Relaxed point defects in CuLiSiS3 (Cc)

Each is one defect in a periodic cell, named by the atoms that it adds and removes. Nearby atoms may have rearranged, and its site needn't be the most stable one. Unless it was free, the lattice is the bulk crystal's, which may come from another functional.

S in place of one Li atom (Cu12Li11S37Si12, charge -1), loosely relaxed in r2SCAN+rVV10:
72
Lattice="11.148 0 0.0405 5.574 -9.7457 0.0203 0.0607 0 -12.039" pbc="T T T"
Li 9.355 -4.234 -11.989
S 14.377 -7.738 -10.337
S 10.931 -7.348 -10.021
S 5.698 -4.256 -9.956
S 11.372 -0.965 -9.915
S 7.52 -7.608 -9.771
S 7.243 -1.061 -9.762
S 12.864 -4.385 -9.747
S 3.8 -1.339 -9.701
S 9.365 -4.317 -9.591
Li 3.689 -5.618 -9.251
Si 11.119 -5.349 -9.164
Si 5.612 -2.215 -9.176
Cu 12.579 -8.584 -9.13
Li 9.391 -8.829 -8.952
Cu 7.453 -5.444 -8.993
Cu 1.84 -2.269 -8.965
Li 9.329 -1.975 -9.017
Si 6.047 -8.794 -8.942
S 15.324 -8.008 -8.561
S 11.229 -5.517 -6.924
S 5.766 -2.295 -6.946
S 12.845 -8.581 -6.821
S 6.122 -8.876 -6.724
S 7.32 -5.374 -6.726
S 3.805 -5.196 -6.73
S 1.79 -2.244 -6.705
S 9.394 -8.487 -6.601
S 9.44 -1.861 -6.632
Si 5.594 -4.336 -6.157
Si 11.181 -7.554 -6.143
Li 15.031 -7.58 -6.142
Li 9.323 -4.203 -6.087
Li 3.804 -1.088 -6.083
Si 11.291 -1.133 -6.027
Cu 7.401 -0.95 -5.983
Cu 12.953 -4.382 -5.924
Cu 7.561 -7.404 -5.782
S 11.29 -7.436 -3.925
S 5.708 -4.223 -3.925
S 11.328 -0.999 -3.814
S 14.993 -7.829 -3.742
S 9.391 -4.487 -3.703
S 12.913 -4.392 -3.678
S 3.82 -1.304 -3.708
S 7.31 -1.099 -3.729
S 7.334 -7.588 -3.576
Si 5.614 -8.674 -3.079
Li 9.36 -8.743 -3.113
Si 11.172 -5.397 -3.131
Si 5.616 -2.176 -3.144
Cu 12.994 -8.659 -2.958
Li 3.765 -5.552 -3.039
Li 9.317 -2.196 -2.982
Cu 7.427 -5.386 -2.922
Cu 1.879 -2.244 -2.947
S 5.578 -8.749 -0.874
S 11.192 -5.51 -0.919
S 5.726 -2.282 -0.926
S 9.296 -8.509 -0.751
S 12.829 -8.537 -0.727
S 7.31 -5.36 -0.668
S 3.79 -5.246 -0.706
S 1.731 -2.129 -0.707
S 9.362 -1.941 -0.6
Si 11.071 -7.583 -0.205
Si 5.543 -4.35 -0.166
Li 3.77 -1.046 -0.055
Si 11.178 -1.039 -0.121
Cu 7.325 -7.56 -0.007
Cu 12.95 -4.321 0.031
Cu 7.347 -0.94 0.008

S in place of one Li atom (Cu12Li11S37Si12, charge -3), loosely relaxed in r2SCAN+rVV10:
72
Lattice="11.148 0 0.0405 5.574 -9.7457 0.0203 0.0607 0 -12.039" pbc="T T T"
Si 5.213 -4.961 -12.006
Cu 6.47 -7.352 -11.666
S 4.289 -6.612 -11.275
S 11.292 -7.459 -9.928
S 11.326 -0.988 -9.902
S 5.697 -4.207 -9.847
S 7.323 -1.099 -9.789
S 12.946 -4.414 -9.736
S 3.84 -1.286 -9.717
S 7.352 -7.68 -9.649
S 9.405 -4.535 -9.629
Si 11.222 -5.433 -9.155
Si 5.643 -2.187 -9.192
Li 9.394 -8.741 -9.091
Li 3.838 -5.688 -9.125
Li 9.353 -2.173 -9.109
Cu 1.881 -2.258 -9.016
Si 5.703 -8.771 -8.946
Cu 12.738 -8.806 -8.862
Cu 7.401 -5.489 -8.949
S 14.937 -8.099 -8.697
S 11.287 -5.56 -6.904
S 5.757 -2.28 -6.941
S 6.073 -8.93 -6.748
S 9.382 -8.471 -6.674
S 7.348 -5.371 -6.682
S 3.87 -5.236 -6.655
S 1.808 -2.265 -6.741
S 9.457 -1.963 -6.713
S 12.824 -8.645 -6.598
Li 15.085 -7.669 -6.28
Si 11.145 -7.585 -6.07
Si 5.637 -4.303 -6.093
Si 11.282 -1.181 -6.074
Li 3.8 -1.06 -6.073
Li 9.364 -4.261 -6.028
Cu 7.452 -1.086 -5.985
Cu 12.996 -4.394 -5.937
Cu 7.529 -7.454 -5.797
S 11.234 -7.456 -3.851
S 5.738 -4.127 -3.915
S 11.29 -1.064 -3.867
S 15.024 -7.811 -3.812
S 7.369 -1.037 -3.76
S 12.827 -4.384 -3.702
S 3.849 -1.251 -3.713
S 7.354 -7.661 -3.58
S 9.325 -4.519 -3.641
Si 5.605 -8.737 -3.153
Li 3.76 -5.523 -3.138
Si 11.123 -5.409 -3.082
Si 5.674 -2.043 -3.007
Li 9.341 -8.778 -2.881
Cu 13.036 -8.628 -2.923
Cu 7.332 -5.448 -2.908
Cu 1.902 -2.218 -2.948
Li 9.259 -2.214 -2.921
S 3.682 -4.206 -1.21
S 5.471 -8.882 -0.998
S 5.935 -2.084 -0.951
S 11.149 -5.535 -0.877
S 13.042 -8.381 -0.684
S 7.113 -5.42 -0.672
S 1.678 -2.089 -0.689
S 9.387 -8.521 -0.548
S 9.334 -2.068 -0.536
Si 11.193 -7.642 -0.167
Li 3.881 -1.178 -0.151
Si 11.112 -1.091 -0.12
Li 9.136 -4.39 0.023
Cu 12.89 -4.373 0.034
Cu 7.493 -0.767 -0.038

S in place of one Li atom (Cu12Li11S37Si12, charge -2, atomic moments summing to 0.7 μB), loosely relaxed in r2SCAN+rVV10:
72
Lattice="11.148 0 0.0405 5.574 -9.7457 0.0203 0.0607 0 -12.039" pbc="T T T"
Li 9.279 -4.425 -12.004
Cu 12.957 -4.338 -11.969
Si 5.347 -4.85 -11.946
Cu 6.411 -7.325 -11.734
S 4.213 -6.517 -11.391
S 11.341 -7.479 -9.908
S 11.287 -0.998 -9.902
S 5.74 -4.212 -9.813
S 7.337 -1.124 -9.778
S 7.291 -7.673 -9.71
S 12.919 -4.382 -9.712
S 3.841 -1.297 -9.709
S 9.404 -4.587 -9.624
Si 5.646 -2.171 -9.162
Li 9.375 -8.719 -9.138
Li 3.801 -5.553 -9.127
Si 11.227 -5.457 -9.129
Li 9.342 -2.241 -9.091
Si 5.672 -8.78 -8.973
Cu 1.859 -2.224 -8.996
Cu 12.829 -8.825 -8.857
S 14.945 -7.961 -8.909
Cu 7.422 -5.527 -8.906
S 11.309 -5.565 -6.89
S 5.758 -2.279 -6.924
S 5.979 -8.913 -6.777
S 9.386 -8.47 -6.703
S 7.347 -5.39 -6.655
S 3.858 -5.211 -6.666
S 1.804 -2.237 -6.731
S 9.44 -1.985 -6.704
S 12.848 -8.662 -6.601
Li 15.042 -7.618 -6.317
Si 11.157 -7.598 -6.081
Si 5.636 -4.31 -6.091
Si 11.258 -1.185 -6.078
Li 3.799 -1.047 -6.067
Li 9.371 -4.282 -6.012
Cu 7.451 -1.092 -5.959
Cu 12.995 -4.368 -5.916
Cu 7.508 -7.506 -5.82
S 11.244 -7.472 -3.858
S 5.737 -4.135 -3.908
S 11.288 -1.06 -3.873
S 15.016 -7.814 -3.827
S 12.858 -4.39 -3.681
S 3.844 -1.251 -3.704
S 7.368 -1.051 -3.732
S 7.345 -7.666 -3.59
S 9.351 -4.537 -3.626
Si 5.594 -8.736 -3.164
Li 3.79 -5.538 -3.146
Si 11.151 -5.426 -3.081
Si 5.665 -2.054 -3.013
Li 9.338 -8.77 -2.869
Cu 13.045 -8.628 -2.921
Cu 7.344 -5.455 -2.921
Cu 1.905 -2.222 -2.943
Li 9.268 -2.233 -2.934
S 3.71 -4.29 -1.136
S 5.43 -8.906 -1.003
S 11.215 -5.548 -0.871
S 5.858 -2.11 -0.935
S 13.034 -8.449 -0.674
S 7.173 -5.41 -0.671
S 1.685 -2.083 -0.684
S 9.377 -8.465 -0.532
S 9.327 -2.113 -0.544
Si 11.211 -7.644 -0.142
Li 3.852 -1.091 -0.124
Si 11.093 -1.117 -0.126
Cu 7.473 -0.84 -0.032

S in place of one Cu atom (Cu11Li12S37Si12, charge +1), relaxed in r2SCAN+rVV10:
72
Lattice="11.148 0 0.0405 5.574 -9.7457 0.0203 0.0607 0 -12.039" pbc="T T T"
Li 9.361 -4.324 -11.96
Cu 7.385 -1.036 -11.955
Cu 12.879 -4.332 -11.948
Li 3.605 -1.313 -11.928
S 8.096 -7.363 -11.587
S 11.359 -0.967 -9.963
S 5.74 -4.187 -9.918
S 11.395 -7.449 -9.847
S 15.076 -7.73 -9.674
S 12.923 -4.363 -9.693
S 7.342 -1.086 -9.698
S 7.541 -7.602 -9.551
S 9.438 -4.498 -9.602
S 3.836 -1.291 -9.6
Si 5.648 -8.728 -9.175
Si 11.231 -5.397 -9.064
Si 5.656 -2.16 -9.094
Li 9.375 -2.174 -9.056
Li 3.797 -5.421 -9.043
Cu 1.838 -2.228 -8.959
Li 9.594 -8.796 -8.908
Cu 13.104 -8.681 -8.9
Cu 7.452 -5.39 -8.914
S 5.778 -8.787 -6.969
S 5.739 -2.271 -6.879
S 11.285 -5.543 -6.85
S 12.914 -8.618 -6.652
S 7.299 -5.372 -6.672
S 3.791 -5.191 -6.682
S 1.736 -2.153 -6.714
S 9.365 -1.942 -6.687
S 9.388 -8.474 -6.601
Si 11.19 -7.591 -6.074
Li 14.962 -7.506 -6.067
Si 5.579 -4.31 -6.113
Li 3.761 -1.051 -6.05
Si 11.173 -1.099 -6.134
Li 9.341 -4.254 -6.032
Cu 7.399 -7.523 -5.907
Cu 12.952 -4.298 -5.891
Cu 7.401 -1.023 -5.902
S 5.649 -4.181 -3.894
S 11.226 -0.976 -3.919
S 11.234 -7.497 -3.842
S 14.929 -7.753 -3.696
S 7.268 -7.617 -3.655
S 3.755 -1.248 -3.672
S 7.288 -1.109 -3.655
S 9.36 -4.549 -3.648
S 12.869 -4.397 -3.644
Si 5.534 -8.689 -3.147
Si 11.151 -5.444 -3.113
Si 5.55 -2.126 -3.114
Li 9.236 -8.726 -2.957
Li 3.74 -5.481 -3.013
Cu 7.348 -5.442 -2.974
Li 9.282 -2.255 -2.985
Cu 1.783 -2.204 -3.013
Cu 12.982 -8.678 -2.932
S 5.565 -8.865 -0.973
S 11.163 -5.619 -0.856
S 5.563 -2.156 -0.864
S 7.229 -5.106 -0.769
S 1.589 -2.205 -0.765
S 12.971 -8.632 -0.666
S 3.725 -5.157 -0.637
S 9.256 -2.063 -0.594
S 9.512 -8.729 -0.412
Si 11.043 -1.118 -0.177
Si 5.495 -4.209 -0.113
Si 11.311 -7.603 -0.002
Li 14.968 -7.467 -0.022

S in place of one Si atom (Cu12Li12S37Si11, charge +1, atomic moments summing to 0.8 μB), relaxed in r2SCAN+rVV10:
72
Lattice="11.148 0 0.0405 5.574 -9.7457 0.0203 0.0607 0 -12.039" pbc="T T T"
Cu 7.414 -7.509 -11.989
Cu 12.994 -4.35 -11.938
Cu 7.47 -1.096 -11.926
S 11.315 -1.173 -10.04
S 11.3 -7.483 -9.857
S 5.723 -4.165 -9.911
S 14.9 -7.639 -9.824
S 7.116 -7.477 -9.761
S 9.394 -4.579 -9.674
S 12.895 -4.368 -9.692
S 7.379 -1.102 -9.678
S 3.836 -1.259 -9.646
S 5.455 -8.503 -9.208
Li 9.225 -8.678 -9.057
Si 11.2 -5.435 -9.09
Si 5.646 -2.123 -9.115
Cu 13.083 -8.648 -8.952
Li 3.776 -5.363 -9.014
Cu 1.814 -2.21 -8.976
Li 9.394 -2.244 -9.011
Cu 7.424 -5.388 -8.901
S 11.314 -5.512 -6.874
S 5.746 -2.275 -6.89
S 12.925 -8.607 -6.681
S 9.395 -8.434 -6.661
S 7.346 -5.367 -6.656
S 1.743 -2.034 -6.706
S 3.816 -5.209 -6.645
S 9.431 -1.907 -6.629
S 5.655 -8.652 -6.428
Si 11.203 -7.566 -6.109
Si 5.613 -4.319 -6.114
Li 3.797 -1.008 -6.053
Li 9.381 -4.22 -6.021
Si 11.192 -0.976 -5.995
Cu 12.977 -4.194 -5.936
Cu 7.434 -1.018 -5.937
Cu 7.456 -7.531 -5.818
Li 14.838 -7.481 -5.771
S 11.29 -7.502 -3.877
S 5.73 -4.217 -3.887
S 11.283 -1.035 -3.77
S 12.905 -4.426 -3.688
S 3.835 -1.281 -3.668
S 7.328 -1.116 -3.686
S 7.365 -7.655 -3.574
S 9.395 -4.574 -3.649
S 14.98 -7.766 -3.413
Si 11.19 -5.46 -3.103
Li 9.306 -2.273 -3.065
Si 5.627 -2.172 -3.113
Si 5.629 -8.732 -3.042
Li 3.792 -5.432 -2.999
Cu 1.898 -2.274 -2.996
Li 9.374 -8.763 -2.916
Cu 12.968 -8.729 -2.875
Cu 7.414 -5.483 -2.915
S 11.263 -5.588 -0.868
S 5.693 -2.283 -0.881
S 5.741 -8.898 -0.839
S 1.757 -2.243 -0.757
S 7.305 -5.356 -0.665
S 9.334 -2.026 -0.723
S 12.825 -8.689 -0.622
S 3.798 -5.221 -0.635
S 9.325 -8.51 -0.525
Li 14.912 -7.577 -0.282
Si 5.578 -4.313 -0.103
Si 11.165 -1.247 -0.118
Si 11.139 -7.611 -0.048
Li 9.349 -4.288 -0.016
Li 3.72 -1.103 0.008

Li in place of one S atom (Cu12Li13S35Si12, charge +1), relaxed in r2SCAN+rVV10:
72
Lattice="11.148 0 0.0405 5.574 -9.7457 0.0203 0.0607 0 -12.039" pbc="T T T"
Li 3.757 -1.054 -12.015
Cu 12.93 -4.277 -11.923
Cu 7.363 -1.066 -11.893
Cu 7.155 -7.659 -11.341
S 11.268 -0.947 -9.953
S 5.621 -4.242 -9.885
S 15.089 -7.698 -9.758
S 11.357 -7.448 -9.834
S 9.4 -4.662 -9.781
S 12.902 -4.304 -9.667
S 3.842 -1.156 -9.595
S 7.282 -1.123 -9.635
Si 5.882 -8.515 -9.514
Li 8.79 -7.491 -9.077
Si 11.239 -5.391 -9.077
Si 5.561 -2.219 -9.116
Li 9.352 -2.246 -9.101
Cu 13.224 -8.624 -8.979
Li 3.699 -5.497 -8.983
Cu 1.836 -2.123 -9.002
Cu 7.46 -4.936 -8.795
Li 10.884 -9.389 -8.302
S 5.788 -8.748 -7.122
S 5.651 -2.3 -6.866
S 9.359 -8.379 -6.767
S 11.248 -5.453 -6.849
S 12.82 -8.602 -6.702
S 1.744 -2.11 -6.739
S 9.374 -1.911 -6.709
S 3.773 -5.25 -6.601
S 7.316 -5.349 -6.645
Si 11.189 -1 -6.214
Si 11.139 -7.494 -6.076
Si 5.555 -4.342 -6.062
Cu 7.327 -7.551 -5.972
Li 14.982 -7.602 -6.039
Li 3.684 -0.979 -5.956
Li 9.309 -4.168 -5.885
Cu 12.949 -4.24 -5.898
Cu 7.359 -1.038 -5.945
S 11.188 -7.466 -3.865
S 11.248 -0.945 -3.948
S 5.681 -4.231 -3.844
S 7.281 -7.624 -3.708
S 12.811 -4.358 -3.651
S 7.285 -1.126 -3.686
S 14.911 -7.786 -3.615
S 3.793 -1.238 -3.588
S 9.289 -4.537 -3.51
Si 5.568 -8.682 -3.124
Li 3.684 -5.472 -3.051
Si 11.117 -5.416 -3.056
Si 5.581 -2.176 -3.088
Cu 1.774 -2.174 -2.992
Li 9.318 -2.188 -2.995
Cu 12.919 -8.705 -2.925
Li 9.208 -8.7 -2.777
Cu 7.333 -5.55 -2.776
S 5.639 -8.827 -0.887
S 5.678 -2.358 -0.857
S 11.219 -5.572 -0.831
S 12.686 -8.7 -0.67
S 3.676 -5.228 -0.668
S 1.678 -2.153 -0.736
S 9.282 -1.994 -0.61
S 7.151 -5.594 -0.502
S 9.141 -8.405 -0.341
Li 9.205 -4.345 -0.184
Li 14.769 -7.58 -0.103
Si 5.484 -4.404 -0.11
Si 11.106 -1.133 -0.097
Si 11.036 -7.6 -0.024

Li in place of one S atom (Cu12Li13S35Si12, charge +3), loosely relaxed in r2SCAN+rVV10:
72
Lattice="11.148 0 0.0405 5.574 -9.7457 0.0203 0.0607 0 -12.039" pbc="T T T"
Li 9.266 -4.448 -11.952
Cu 12.939 -4.357 -11.986
Cu 7.428 -1.137 -11.95
Cu 7.165 -7.742 -11.806
Si 5.685 -8.551 -9.997
S 11.304 -0.937 -9.995
S 11.346 -7.406 -9.907
S 5.707 -4.225 -9.927
S 12.886 -4.29 -9.729
S 7.371 -1.132 -9.695
S 3.876 -1.247 -9.647
S 15.029 -7.712 -9.5
S 7.477 -7.626 -9.521
S 9.397 -4.482 -9.542
Si 11.226 -5.379 -9.102
Si 5.657 -2.179 -9.129
Li 9.4 -2.153 -9.051
Cu 12.994 -8.722 -8.969
Cu 7.413 -5.412 -8.977
Li 3.734 -5.336 -9.014
Cu 1.882 -2.171 -9.028
Li 9.569 -8.744 -8.95
Li 6.972 -7.882 -7.002
S 11.36 -5.447 -6.882
S 5.763 -2.256 -6.883
S 1.824 -1.639 -6.831
S 12.894 -8.631 -6.715
S 7.009 -5.486 -6.743
S 9.413 -1.826 -6.662
S 3.56 -4.94 -6.622
S 9.372 -8.215 -6.535
Li 9.169 -4.256 -6.515
Si 11.272 -7.48 -6.071
Si 5.441 -4.244 -6.062
Li 14.648 -7.244 -5.937
Cu 12.798 -3.716 -5.857
Cu 7.403 -1.017 -5.855
Li 3.968 -0.841 -5.931
Si 11.221 -1.791 -5.707
Cu 8.378 -6.493 -5.222
S 11.368 -7.546 -3.858
S 9.29 -4.807 -3.881
S 5.689 -4.282 -3.873
S 7.297 -7.915 -3.727
S 14.937 -7.877 -3.669
S 12.809 -4.384 -3.683
S 3.805 -1.349 -3.639
S 7.307 -1.19 -3.634
S 11.169 -1.238 -3.643
Si 5.538 -8.813 -3.156
Si 11.134 -5.521 -3.128
Si 5.59 -2.241 -3.073
Li 3.705 -5.538 -3.029
Li 9.137 -2.523 -2.967
Li 9.369 -8.822 -2.913
Cu 13.003 -8.783 -2.861
Cu 7.309 -5.715 -2.928
Cu 1.899 -2.277 -2.857
S 5.51 -8.933 -0.885
S 11.196 -5.571 -0.909
S 5.687 -2.383 -0.866
S 7.196 -5.564 -0.664
S 3.714 -5.3 -0.656
S 12.748 -8.723 -0.634
S 9.231 -8.478 -0.561
S 1.774 -2.184 -0.64
S 9.31 -2.17 -0.617
Si 11.062 -7.61 -0.092
Si 5.513 -4.424 -0.122
Si 11.116 -1.281 -0.144
Li 3.79 -1.048 0
Li 14.682 -7.565 0.053

Li in place of one S atom (Cu12Li13S35Si12, charge -1), loosely relaxed in r2SCAN+rVV10:
72
Lattice="11.148 0 0.0405 5.574 -9.7457 0.0203 0.0607 0 -12.039" pbc="T T T"
Cu 7.418 -1.097 -11.961
Li 3.764 -1.04 -11.99
Li 9.336 -4.313 -11.937
Cu 12.965 -4.333 -11.944
S 11.24 -7.439 -9.914
S 5.683 -4.22 -9.941
S 11.247 -0.909 -9.898
S 14.921 -7.691 -9.768
S 7.296 -7.62 -9.796
S 12.895 -4.31 -9.688
S 7.312 -1.114 -9.701
S 9.402 -4.458 -9.555
S 3.799 -1.248 -9.611
Cu 7.423 -5.508 -9.052
Si 11.211 -5.391 -9.123
Si 5.601 -2.165 -9.149
Li 9.26 -8.644 -9.001
Cu 13.005 -8.645 -9.006
Li 3.709 -5.486 -9.027
Si 5.531 -8.567 -8.932
Cu 1.761 -2.143 -8.899
Li 9.384 -2.103 -8.942
S 11.359 -5.515 -6.891
S 5.654 -2.322 -6.904
S 7.219 -5.408 -6.777
S 12.854 -8.693 -6.737
S 1.663 -1.954 -6.653
Li 6.723 -8.153 -6.598
S 3.752 -5.322 -6.612
S 9.411 -1.836 -6.602
S 9.333 -8.293 -6.529
Li 9.363 -4.151 -6.275
Li 15.026 -7.855 -6.119
Si 11.242 -7.55 -6.109
Si 5.524 -4.361 -6.129
Li 3.726 -1 -6.063
Cu 12.985 -4.132 -5.969
Cu 7.365 -1.107 -5.949
Si 11.13 -0.682 -5.945
Cu 8.346 -6.566 -5.217
S 11.385 -7.551 -3.881
S 5.676 -4.275 -3.906
S 9.335 -4.816 -3.847
S 14.978 -7.875 -3.67
S 12.849 -4.387 -3.689
S 3.774 -1.361 -3.677
S 7.284 -1.197 -3.687
S 11.167 -1.177 -3.676
S 7.289 -7.853 -3.629
Si 5.543 -8.882 -3.062
Li 3.712 -5.561 -3.098
Si 11.199 -5.52 -3.136
Si 5.568 -2.223 -3.11
Li 9.378 -8.818 -3.022
Cu 7.305 -5.619 -2.961
Li 9.217 -2.432 -3.014
Cu 13.045 -8.794 -2.892
Cu 1.83 -2.26 -2.867
S 5.631 -8.841 -0.857
S 11.222 -5.561 -0.9
S 5.646 -2.309 -0.882
S 9.338 -8.503 -0.666
S 7.271 -5.383 -0.715
S 3.749 -5.234 -0.716
S 12.837 -8.665 -0.65
S 1.713 -2.155 -0.627
S 9.334 -2.055 -0.631
Si 11.12 -7.609 -0.105
Si 5.537 -4.36 -0.13
Cu 7.344 -7.555 0.013
Li 14.87 -7.543 -0.044
Si 11.115 -1.131 -0.013

Li in place of one S atom (Cu12Li13S35Si12, charge -3), relaxed in r2SCAN+rVV10:
72
Lattice="11.148 0 0.0405 5.574 -9.7457 0.0203 0.0607 0 -12.039" pbc="T T T"
Li 14.981 -7.504 -11.954
Cu 7.504 -1.029 -11.993
Cu 13.02 -4.208 -11.923
Cu 7.14 -7.273 -11.591
S 5.869 -4.158 -9.975
S 11.493 -7.439 -9.889
S 0.383 -0.522 -9.936
S 3.932 -1.201 -9.792
Si 6.19 -8.001 -9.656
S 9.307 -4.728 -9.679
S 12.727 -4.135 -9.681
S 7.449 -1.083 -9.744
S 15.157 -7.507 -9.618
Li 3.731 -5.168 -9.391
Cu 7.441 -6.087 -9.266
Si 11.176 -5.423 -9.13
Si 5.697 -2.122 -9.104
Cu 13.32 -8.692 -8.982
Li 9.509 -2.193 -9.026
Cu 1.913 -1.934 -8.918
Li 10.772 -9.443 -8.273
Li 14.842 -7.224 -7.176
Li 7.269 -7.552 -7.073
S 7.249 -5.104 -7.076
S 3.739 -4.792 -7.041
S 5.67 -2.012 -7.034
S 11.247 -5.541 -6.883
S 5.38 -8.998 -6.761
S 12.924 -8.573 -6.682
S 1.684 -2.128 -6.664
S 9.415 -8.493 -6.624
S 9.359 -2.213 -6.611
Si 11.183 -7.575 -6.103
Si 5.467 -5.407 -5.983
Li 9.197 -4.469 -5.975
Si 11.063 -1.166 -6
Li 3.729 -1.116 -6.033
Cu 7.469 -1.072 -6.048
Cu 12.947 -4.334 -5.926
Cu 5.368 -7.45 -5.168
S 11.251 -7.495 -3.858
S 5.652 -4.293 -3.885
S 7.321 -1.181 -3.762
S 11.194 -1.151 -3.762
S 7.24 -7.752 -3.729
S 12.926 -4.439 -3.681
S 9.377 -4.595 -3.588
S 3.826 -1.274 -3.63
S 14.92 -7.862 -3.46
Si 5.616 -2.254 -3.179
Si 11.202 -5.452 -3.082
Si 5.567 -8.839 -3.025
Cu 7.349 -5.577 -2.969
Li 3.805 -5.537 -2.967
Cu 1.865 -2.278 -2.952
Cu 12.895 -8.806 -2.934
Li 9.271 -8.717 -2.92
Li 9.255 -2.287 -2.869
S 11.33 -5.523 -0.852
S 5.745 -2.246 -0.921
S 5.754 -8.74 -0.85
S 12.846 -8.622 -0.679
S 7.311 -5.337 -0.721
S 1.81 -2.066 -0.697
S 3.805 -5.164 -0.606
S 9.271 -8.296 -0.51
S 9.494 -1.966 -0.491
Si 5.62 -4.261 -0.098
Li 3.817 -0.918 -0.079
Si 11.15 -7.568 -0.045
Li 9.362 -4.299 0.018
Si 11.289 -0.983 0.03

Li in place of one S atom (Cu12Li13S35Si12, charge +2, atomic moments summing to 0.6 μB), relaxed in r2SCAN+rVV10:
72
Lattice="11.148 0 0.0405 5.574 -9.7457 0.0203 0.0607 0 -12.039" pbc="T T T"
Li 9.293 -4.411 -11.954
Cu 12.945 -4.338 -11.983
Cu 7.427 -1.12 -11.961
Li 14.743 -7.548 -11.868
Cu 7.229 -7.679 -11.801
Si 5.686 -8.533 -10.1
S 11.311 -0.935 -9.997
S 11.343 -7.417 -9.904
S 5.724 -4.225 -9.921
S 12.888 -4.294 -9.725
S 3.87 -1.261 -9.658
S 7.36 -1.124 -9.702
S 9.406 -4.483 -9.551
S 7.479 -7.655 -9.468
S 15.063 -7.705 -9.391
Si 11.229 -5.388 -9.102
Si 5.652 -2.176 -9.13
Li 9.404 -2.142 -9.083
Cu 13.016 -8.716 -8.969
Cu 7.428 -5.427 -8.985
Li 3.744 -5.338 -9.024
Cu 1.866 -2.175 -9.009
Li 9.552 -8.757 -8.934
Li 6.956 -7.915 -7.019
S 11.344 -5.462 -6.882
S 5.736 -2.26 -6.884
S 1.793 -1.608 -6.829
S 12.872 -8.649 -6.708
S 7.026 -5.479 -6.741
S 9.392 -1.789 -6.734
S 3.571 -4.979 -6.632
S 9.361 -8.238 -6.511
Li 9.163 -4.209 -6.529
Si 11.258 -7.498 -6.066
Si 5.438 -4.259 -6.074
Li 14.662 -7.286 -5.963
Cu 12.79 -3.768 -5.89
Cu 7.394 -1.046 -5.863
Li 3.911 -0.876 -5.939
Si 11.183 -1.95 -5.705
Cu 8.365 -6.496 -5.217
S 11.361 -7.549 -3.851
S 9.306 -4.806 -3.876
S 5.685 -4.277 -3.878
S 7.28 -7.904 -3.704
S 14.94 -7.847 -3.678
S 12.845 -4.411 -3.678
S 11.134 -1.232 -3.672
S 3.796 -1.349 -3.636
S 7.305 -1.188 -3.638
Si 5.517 -8.835 -3.141
Si 11.156 -5.516 -3.131
Si 5.585 -2.234 -3.082
Li 3.721 -5.55 -3.002
Li 9.154 -2.509 -2.973
Li 9.349 -8.816 -2.928
Cu 13.023 -8.773 -2.871
Cu 7.309 -5.704 -2.928
Cu 1.858 -2.281 -2.9
S 11.205 -5.568 -0.905
S 5.681 -2.371 -0.868
S 5.518 -8.885 -0.831
S 7.222 -5.525 -0.664
S 1.762 -2.172 -0.672
S 12.779 -8.699 -0.636
S 9.253 -8.479 -0.568
S 3.73 -5.3 -0.63
S 9.316 -2.139 -0.624
Si 11.079 -7.608 -0.09
Si 5.528 -4.409 -0.111
Si 11.123 -1.245 -0.13
Li 3.769 -1.053 -0.004

Li in place of one S atom (Cu12Li13S35Si12, charge -2, atomic moments summing to 0.5 μB), relaxed in r2SCAN+rVV10:
72
Lattice="11.148 0 0.0405 5.574 -9.7457 0.0203 0.0607 0 -12.039" pbc="T T T"
Cu 7.503 -1.039 -11.996
Cu 12.986 -4.226 -11.928
Cu 7.287 -7.342 -11.527
S 5.867 -4.178 -9.978
S 11.494 -7.437 -9.892
S 11.487 -0.583 -9.897
S 3.93 -1.242 -9.803
S 7.432 -1.088 -9.758
Si 6.081 -8.063 -9.692
S 15.118 -7.535 -9.719
S 9.25 -4.781 -9.671
S 12.667 -4.124 -9.696
Li 3.69 -5.156 -9.485
Cu 7.379 -6.195 -9.175
Si 11.139 -5.429 -9.124
Li 9.461 -2.251 -9.065
Si 5.698 -2.149 -9.104
Cu 13.288 -8.692 -8.984
Cu 1.919 -1.947 -8.92
Li 10.765 -9.452 -8.364
Li 14.884 -7.218 -7.272
S 3.731 -4.78 -7.113
S 7.244 -5.237 -7.036
S 5.716 -2.051 -7.034
S 11.235 -5.522 -6.886
S 5.592 -8.876 -6.789
S 9.48 -8.511 -6.689
S 12.985 -8.535 -6.687
S 1.722 -2.112 -6.669
S 9.4 -2.086 -6.652
Li 7.468 -7.458 -6.194
Si 11.221 -7.563 -6.123
Si 11.133 -1.086 -6.052
Cu 7.477 -1.016 -6.069
Si 5.394 -5.402 -5.972
Li 9.193 -4.356 -6.015
Cu 12.954 -4.332 -5.951
Li 3.785 -1.125 -6.037
Cu 5.147 -7.431 -5.119
S 11.245 -7.484 -3.883
S 5.648 -4.287 -3.901
S 7.327 -1.182 -3.785
S 11.23 -1.1 -3.788
S 7.257 -7.696 -3.711
S 12.921 -4.427 -3.701
S 9.373 -4.57 -3.615
S 3.836 -1.259 -3.627
S 14.903 -7.879 -3.356
Si 5.625 -2.247 -3.19
Si 11.195 -5.439 -3.104
Si 5.594 -8.813 -3.03
Li 3.794 -5.513 -2.977
Cu 7.356 -5.526 -2.951
Cu 1.876 -2.268 -2.966
Cu 12.841 -8.826 -2.945
Li 9.284 -8.709 -2.893
Li 9.283 -2.261 -2.901
S 11.301 -5.527 -0.869
S 5.764 -2.267 -0.935
S 5.792 -8.759 -0.834
S 12.795 -8.644 -0.693
S 7.291 -5.387 -0.694
S 1.809 -2.086 -0.705
S 3.786 -5.156 -0.604
S 9.25 -8.323 -0.473
S 9.487 -1.964 -0.514
Li 14.879 -7.526 -0.07
Si 5.612 -4.274 -0.101
Li 3.834 -0.959 -0.093
Si 11.132 -7.561 -0.039
Li 9.33 -4.305 0.02
Si 11.287 -1.017 0.014
